Relaxed structures from a DFT study of interstitial Cl in amorphous Ga2O3

They can include metastable forms and reference structures, such as a clean host or a free molecule. Learned potentials proposed many of the starting structures, and made any amorphous part.

A periodic cell (ClGa72O108, charge -1), relaxed in r2SCAN:
181
Lattice="12.7443 0 0 0 12.7443 0 0 0 12.7443" pbc="T T T"
O 3.378 11.141 0.201
Ga 7.799 12.236 0.202
O 4.268 3.781 0.518
O 8.878 10.769 0.549
O 0.867 12.342 0.545
Ga 1.628 10.654 0.643
O 10.768 3.716 0.663
O 6.165 11.401 0.739
O 0.774 2.456 0.791
Ga 11.733 12.257 0.802
O 1.603 5.243 0.909
O 5.124 6.328 0.884
Ga 8.072 7.228 0.884
Ga 8.702 3.721 1.015
O 7.781 5.424 0.963
Ga 5.964 4.616 1.097
Ga 1.971 1.151 1.173
Ga 5.931 9.617 1.158
O 6.881 3.035 1.35
O 12.732 7.572 1.319
O 9.501 8.437 1.288
O 8.238 0.701 1.501
Ga 11.921 2.659 1.561
O 11.479 10.607 1.617
Ga 4.442 11.891 1.597
O 11.117 0.972 1.724
Ga 2.852 4.083 1.67
Ga 10.956 7.359 1.926
O 6.867 8.269 1.904
O 3.097 7.718 2.029
Ga 1.493 6.742 2.124
O 5.175 0.693 2.219
Ga 9.649 10.211 2.214
O 1.487 9.93 2.333
Ga 6.817 1.556 2.417
O 2.747 2.479 2.471
O 4.644 10.224 2.461
O 2.738 12.701 2.559
O 9.225 3.13 2.672
Ga 4.569 6.577 2.701
Ga 9.502 1.129 2.961
O 5.661 5.028 2.977
O 3.045 5.371 3.049
Ga 3.124 9.305 2.979
O 12.066 3.685 3.138
O 10.434 6.142 3.118
Ga 12.503 10.029 3.157
O 10.983 8.782 3.253
Ga 4.005 1.528 3.393
Ga 10.322 4.382 3.455
O 8.137 10.055 3.494
O 9.968 11.902 3.503
O 0.057 11.772 3.709
O 7.787 1.065 3.922
O 0.914 6.619 3.929
Ga 6.987 8.592 3.86
O 5.29 7.767 3.968
O 5.583 2.292 4.153
Ga 1.677 12.635 4.176
O 8.307 7.329 4.293
O 10.629 1.656 4.379
Ga 11.542 0.105 4.538
Ga 5.645 4.083 4.529
Ga 0.046 2.853 4.591
Ga 9.994 8.056 4.676
O 2.993 9.052 4.73
Ga 2.234 5.467 4.791
Ga 8.958 11.125 4.849
O 0.452 1.123 4.893
O 3.096 1.256 4.987
O 1.703 3.677 5.015
O 0.076 9.387 4.973
O 9.379 4.527 5.077
Ga 6.768 0.907 5.415
Ga 0.097 7.392 5.42
O 2.53 11.567 5.386
Ga 8.172 5.888 5.514
O 9.951 9.721 5.54
O 3.345 6.669 5.726
Ga 4.485 8.24 5.682
O 4.225 4.213 5.758
O 6.629 4.998 5.768
O 11.057 7.052 5.838
O 6.387 9.339 5.756
O 5.387 12.354 5.792
O 11.939 3.629 6.039
O 7.901 12.074 5.995
Ga 3.037 2.828 6.131
Ga 1.895 9.897 6.051
O 10.992 12.03 6.173
Ga 3.667 0.003 6.391
Ga 11.637 10.219 6.353
Ga 10.159 3.607 6.471
O 1.038 5.799 6.466
Ga 6.5 11.018 6.595
O 6.94 2.027 6.862
O 8.49 7.122 6.885
O 5.581 7.224 6.936
O 1.046 8.208 6.861
Ga 5.084 5.41 7.052
O 3.441 9.261 7.138
O 9.792 2.01 7.224
Ga 0.497 4.221 7.195
O 0.537 10.796 7.166
O 4.055 1.685 7.262
Ga 2.411 6.906 7.344
Ga 7.09 8.259 7.374
Ga 10.742 0.418 7.609
O 2.036 3.292 7.675
O 9.687 4.942 7.702
Ga 10.221 6.901 7.68
O 11.176 9.004 7.737
O 8.117 9.944 7.879
O 2.846 12.016 7.988
Ga 8.16 1.474 8.176
Ga 5.469 2.308 8.233
O 3.569 5.679 8.202
O 5.651 10.82 8.241
O 12.454 0.774 8.262
O 5.746 4.17 8.383
Ga 0.96 12.069 8.41
O 11.894 6.524 8.542
Ga 0.017 8.167 8.454
Ga 3.834 10.476 8.464
O 9.277 0.102 8.735
O 12.394 3.82 8.761
Ga 9.796 9.717 8.9
O 6.41 0.906 9.047
O 1.912 7.349 9.129
Ga 8.906 4.428 9.28
O 9.567 7.785 9.283
O 6.678 8.315 9.282
Ga 2.608 3.126 9.434
O 10.984 11.177 9.378
O 8.102 2.801 9.495
Ga 7.053 10.146 9.514
Ga 12.504 2.151 9.645
O 0.422 9.319 9.777
Ga 11.953 5.281 9.945
O 7.649 5.64 9.871
O 4.238 2.517 9.984
Ga 3.159 6.154 9.977
O 1.524 1.76 10.055
Ga 6.003 4.825 10.108
O 3.493 9.649 10.093
Ga 8.011 7.403 10.185
O 1.021 11.854 10.288
Ga 5.637 0.049 10.424
O 10.278 4.678 10.413
O 8.744 10.163 10.447
O 3.897 12.215 10.487
Ga 10.022 12.674 10.506
O 10.969 1.7 10.567
O 2.338 4.59 10.593
Ga 1.987 8.679 10.584
O 4.932 6.205 10.663
Ga 12.19 10.663 10.739
O 6.146 11.053 10.854
Ga 2.321 0.324 10.968
Ga 7.492 2.162 11.243
O 12.521 3.825 11.245
O 0.205 6.474 11.193
O 8.37 0.319 11.361
O 6.183 3.663 11.485
Ga 4.412 10.532 11.459
Ga 10.653 3.271 11.621
O 2.797 7.274 11.563
O 11.165 9.189 11.635
O 11.218 11.952 11.808
O 5.961 1.165 11.874
Ga 4.596 2.514 11.9
Ga 1.047 4.932 11.94
O 8.008 8.011 11.927
O 8.83 3.023 12.078
Ga 9.354 9.412 12.087
Ga 4.519 7.241 12.191
Ga 12.422 7.962 12.233
O 1.056 9.404 12.163
O 3.092 1.275 12.406
O 5.064 8.986 12.394
Cl 10.483 6.349 12.602

A periodic cell (ClGa72O108, charge -1), relaxed in HSE06:
181
Lattice="12.7443 0 0 0 12.7443 0 0 0 12.7443" pbc="T T T"
O 3.383 11.141 0.203
Ga 7.808 12.229 0.206
O 4.282 3.79 0.506
O 8.88 10.757 0.548
Ga 1.633 10.652 0.643
O 0.866 12.331 0.557
O 10.757 3.698 0.664
O 6.171 11.389 0.733
O 0.756 2.437 0.823
Ga 11.735 12.252 0.807
O 1.616 5.239 0.901
O 5.113 6.332 0.889
Ga 8.085 7.22 0.878
Ga 8.691 3.71 1.009
O 7.776 5.42 0.963
Ga 5.964 4.624 1.119
Ga 5.926 9.607 1.149
Ga 1.971 1.151 1.173
O 12.73 7.556 1.322
O 9.506 8.427 1.292
O 6.872 3.038 1.36
O 8.222 0.696 1.507
Ga 11.901 2.643 1.573
O 11.475 10.609 1.629
Ga 4.455 11.883 1.591
O 11.104 0.957 1.73
Ga 2.871 4.09 1.661
Ga 10.957 7.35 1.934
O 6.875 8.267 1.89
O 3.083 7.717 2.047
Ga 1.491 6.73 2.128
O 5.17 0.676 2.237
Ga 9.652 10.202 2.21
O 1.486 9.934 2.334
Ga 6.802 1.554 2.415
O 2.77 2.485 2.45
O 4.638 10.215 2.444
O 2.728 12.713 2.566
O 9.216 3.128 2.666
Ga 4.558 6.582 2.7
Ga 9.482 1.122 2.964
O 5.644 5.033 2.983
O 3.035 5.376 3.045
Ga 3.119 9.307 2.98
O 12.046 3.67 3.147
O 10.427 6.13 3.11
Ga 12.502 10.027 3.161
O 10.99 8.774 3.256
Ga 3.996 1.526 3.396
Ga 10.31 4.374 3.45
O 8.146 10.031 3.493
O 9.953 11.892 3.499
O 0.046 11.761 3.727
Ga 6.994 8.572 3.844
O 7.764 1.062 3.919
O 0.91 6.621 3.934
O 5.292 7.77 3.957
O 5.57 2.3 4.146
Ga 1.664 12.634 4.167
O 8.315 7.329 4.307
O 10.593 1.639 4.382
Ga 11.53 0.11 4.525
Ga 5.646 4.083 4.53
Ga 0.073 2.878 4.591
Ga 9.997 8.067 4.682
O 3.017 9.088 4.733
O 0.441 1.139 4.833
Ga 2.23 5.483 4.791
Ga 8.952 11.111 4.839
O 3.093 1.272 4.995
O 1.718 3.694 5.019
O 0.079 9.385 4.978
O 9.393 4.529 5.083
Ga 6.766 0.891 5.417
Ga 0.099 7.4 5.424
O 2.51 11.588 5.395
Ga 8.181 5.882 5.517
O 9.963 9.73 5.537
O 3.329 6.691 5.716
Ga 4.491 8.24 5.675
O 4.234 4.228 5.762
O 6.642 4.987 5.762
O 11.06 7.065 5.842
O 6.381 9.331 5.756
O 5.377 12.353 5.795
O 7.884 12.049 5.977
Ga 3.051 2.842 6.137
O 11.959 3.614 6.052
Ga 1.901 9.905 6.056
O 11.014 12.039 6.173
Ga 3.66 0.015 6.389
Ga 11.647 10.227 6.354
Ga 10.176 3.611 6.47
O 1.039 5.804 6.473
Ga 6.481 11.007 6.583
O 6.938 1.996 6.871
O 8.492 7.113 6.885
O 5.588 7.216 6.915
O 1.042 8.212 6.864
Ga 5.094 5.408 7.054
O 3.438 9.262 7.139
O 9.797 2.019 7.22
Ga 0.507 4.228 7.204
O 0.545 10.791 7.178
O 4.061 1.691 7.263
Ga 2.411 6.919 7.341
Ga 7.094 8.253 7.365
Ga 10.747 0.432 7.597
O 2.049 3.305 7.678
O 9.704 4.942 7.705
Ga 10.226 6.898 7.678
O 11.179 9.021 7.74
O 8.111 9.934 7.88
O 2.848 12.017 7.986
Ga 8.171 1.485 8.179
Ga 5.47 2.304 8.242
O 3.581 5.707 8.195
O 5.648 10.816 8.233
O 12.454 0.772 8.267
O 5.74 4.166 8.383
Ga 0.964 12.071 8.412
Ga 0.012 8.178 8.455
Ga 3.832 10.476 8.461
O 11.894 6.535 8.553
O 9.294 0.122 8.735
O 12.413 3.829 8.771
Ga 9.785 9.714 8.897
O 6.419 0.931 9.082
O 1.917 7.359 9.127
Ga 8.916 4.436 9.28
O 9.568 7.785 9.271
O 6.682 8.305 9.27
Ga 2.601 3.131 9.441
O 10.96 11.171 9.399
O 8.119 2.809 9.489
Ga 7.044 10.134 9.507
Ga 12.502 2.156 9.643
O 0.411 9.311 9.795
O 7.655 5.642 9.862
O 4.227 2.52 9.987
Ga 11.954 5.288 9.953
Ga 3.164 6.161 9.968
O 1.519 1.765 10.052
Ga 6.014 4.825 10.103
O 3.479 9.665 10.092
Ga 8.018 7.406 10.176
O 1.018 11.86 10.286
Ga 5.634 0.048 10.433
O 10.283 4.679 10.415
O 8.726 10.13 10.445
O 3.895 12.223 10.494
Ga 10.03 12.686 10.509
O 10.977 1.708 10.572
O 2.333 4.604 10.581
Ga 1.986 8.679 10.583
O 4.933 6.192 10.665
Ga 12.178 10.664 10.738
O 6.132 11.048 10.837
Ga 2.321 0.332 10.961
Ga 7.493 2.157 11.228
O 0.2 6.482 11.201
O 12.521 3.839 11.252
O 8.376 0.311 11.365
O 6.19 3.644 11.456
O 2.81 7.277 11.549
Ga 4.407 10.532 11.456
Ga 10.654 3.275 11.623
O 11.167 9.193 11.653
O 11.227 11.96 11.81
O 5.961 1.165 11.876
Ga 4.604 2.516 11.894
Ga 1.05 4.946 11.935
O 8.025 7.993 11.922
O 8.828 3.012 12.076
Ga 9.354 9.404 12.084
Ga 4.524 7.234 12.185
Ga 12.427 7.969 12.242
O 1.07 9.392 12.173
O 3.08 1.283 12.401
O 5.061 8.982 12.386
Cl 10.484 6.344 12.612
